Relaxed crystal structures

Ca9Sb2Te6 (P-31m), relaxed in r2SCAN+rVV10:
{"group": "P-31m", "cell": {"a": 7.781, "c": 11.142}, "sites": [["Ca", "6k", 0.3663, 0, 0.1707], ["Ca", "1b", 0, 0, 0.5], ["Ca", "2d", "1/3", "2/3", 0.5], ["Sb", "2c", "1/3", "2/3", 0], ["Te", "6k", 0.6784, 0, 0.3351]]}

Ca9Sb2Te6 (R-3), relaxed in r2SCAN+rVV10:
{"group": "R-3", "cell": {"a": 7.782, "c": 33.369}, "sites": [["Ca", "18f", 0.3678, 0.0001, 0.057], ["Ca", "6c", 0, 0, 0.1694], ["Ca", "3b", 0, 0, 0.5], ["Sb", "6c", 0, 0, 0.3332], ["Te", "18f", 0.6813, -0.0029, 0.1117]]}

Ba9Sb2Te6 (R-3), relaxed in r2SCAN+rVV10:
{"group": "R-3", "cell": {"a": 8.625, "c": 36.789}, "sites": [["Ba", "18f", 0.363, 0.0001, 0.0571], ["Ba", "6c", 0, 0, 0.1678], ["Ba", "3b", 0, 0, 0.5], ["Sb", "6c", 0, 0, 0.3333], ["Te", "18f", 0.6779, -0.0021, 0.1117]]}

Ac3SbTe3 (P213), relaxed in r2SCAN+rVV10:
{"group": "P2_13", "cell": {"a": 9.968}, "sites": [["Ac", "12b", 0.3696, 0.0007, 0.2548], ["Sb", "4a", 0.0784, 0.0784, 0.0784], ["Te", "4a", 0.3291, 0.3291, 0.3291], ["Te", "4a", 0.5727, 0.5727, 0.5727], ["Te", "4a", 0.8253, 0.8253, 0.8253]]}

Mg9Sb2Te6 (P-3m1), relaxed in r2SCAN+rVV10:
{"group": "P-3m1", "cell": {"a": 4.307, "c": 27.642}, "sites": [["Mg", "2d", "1/3", "2/3", 0.9665], ["Mg", "2c", 0, 0, 0.1336], ["Mg", "2c", 0, 0, 0.2561], ["Mg", "2c", 0, 0, 0.3781], ["Mg", "1b", 0, 0, 0.5], ["Sb", "2d", "1/3", "2/3", 0.0738], ["Te", "2d", "1/3", "2/3", 0.8047], ["Te", "2d", "1/3", "2/3", 0.3171], ["Te", "2d", "1/3", "2/3", 0.561]]}

Ca8Sb2Te5 (Cmcm), relaxed in r2SCAN+rVV10:
{"group": "Cmcm", "cell": {"a": 4.467, "b": 14.978, "c": 29.808}, "sites": [["Ca", "4a", 0, 0, 0], ["Ca", "8f", 0, 0.7311, 0.0667], ["Ca", "8f", 0, 0.4476, 0.1256], ["Ca", "8f", 0, 0.1904, 0.1854], ["Ca", "4c", 0, 0.9299, 0.25], ["Te", "8f", 0, 0.3627, 0.0295], ["Te", "8f", 0, 0.0887, 0.097], ["Sb", "8f", 0, 0.8239, 0.1639], ["Te", "4c", 0, 0.5787, 0.25]]}

Ca10Sb2Te7 (I-4m2), relaxed in r2SCAN+rVV10:
{"group": "I-4m2", "cell": {"a": 4.48, "c": 61.343}, "sites": [["Te", "2a", 0, 0, 0], ["Ca", "2b", 0, 0, 0.5], ["Ca", "2c", 0, 0.5, 0.25], ["Ca", "4e", 0, 0, 0.052], ["Te", "4e", 0, 0, 0.1041], ["Ca", "4e", 0, 0, 0.1574], ["Sb", "4e", 0, 0, 0.2133], ["Te", "4e", 0, 0, 0.4484], ["Ca", "4e", 0, 0, 0.3972], ["Te", "4e", 0, 0, 0.3461], ["Ca", "4e", 0, 0, 0.2968]]}

Sr10Sb2Te7 (I-4m2), relaxed in r2SCAN+rVV10:
{"group": "I-4m2", "cell": {"a": 4.707, "c": 64.648}, "sites": [["Te", "2a", 0, 0, 0], ["Sr", "2b", 0, 0, 0.5], ["Sr", "2c", 0, 0.5, 0.25], ["Sr", "4e", 0, 0, 0.0518], ["Te", "4e", 0, 0, 0.1037], ["Sr", "4e", 0, 0, 0.1565], ["Sb", "4e", 0, 0, 0.2129], ["Te", "4e", 0, 0, 0.4486], ["Sr", "4e", 0, 0, 0.3974], ["Te", "4e", 0, 0, 0.3466], ["Sr", "4e", 0, 0, 0.2973]]}

Sr9Sb2Te6 (P-4m2), relaxed in r2SCAN+rVV10:
{"group": "P-4m2", "cell": {"a": 4.707, "c": 28.987}, "sites": [["Sr", "1a", 0, 0, 0], ["Sb", "2g", 0, 0.5, 0.0828], ["Sr", "2g", 0, 0.5, 0.2085], ["Te", "2g", 0, 0.5, 0.3261], ["Sr", "2g", 0, 0.5, 0.4418], ["Te", "2g", 0, 0.5, 0.5568], ["Sr", "2g", 0, 0.5, 0.6711], ["Te", "2g", 0, 0.5, 0.7845], ["Sr", "2g", 0, 0.5, 0.8944]]}

Sr10Sb2Te7 (Cmcm), relaxed in r2SCAN+rVV10:
{"group": "Cmcm", "cell": {"a": 4.699, "b": 15.703, "c": 39.464}, "sites": [["Sr", "4a", 0, 0, 0], ["Sr", "8f", 0, 0.7271, 0.0502], ["Sr", "8f", 0, 0.4571, 0.1034], ["Sr", "8f", 0, 0.1755, 0.1513], ["Sr", "8f", 0, 0.9155, 0.1985], ["Sr", "4c", 0, 0.6547, 0.25], ["Te", "8f", 0, 0.3643, 0.0263], ["Te", "8f", 0, 0.0909, 0.0754], ["Te", "8f", 0, 0.8158, 0.1275], ["Sb", "8f", 0, 0.5496, 0.1811], ["Te", "4c", 0, 0.3041, 0.25]]}

Sr10Sb2Te7 (R-3m), relaxed in r2SCAN+rVV10:
{"group": "R-3m", "cell": {"a": 4.872, "c": 105.101}, "sites": [["Sr", "6c", 0, 0, 0.3449], ["Sr", "6c", 0, 0, 0.0425], ["Sr", "6c", 0, 0, 0.2554], ["Sr", "6c", 0, 0, 0.4467], ["Sr", "6c", 0, 0, 0.1489], ["Sb", "6c", 0, 0, 0.3096], ["Te", "6c", 0, 0, 0.3935], ["Te", "6c", 0, 0, 0.0956], ["Te", "6c", 0, 0, 0.2022], ["Te", "3b", 0, 0, 0.5]]}
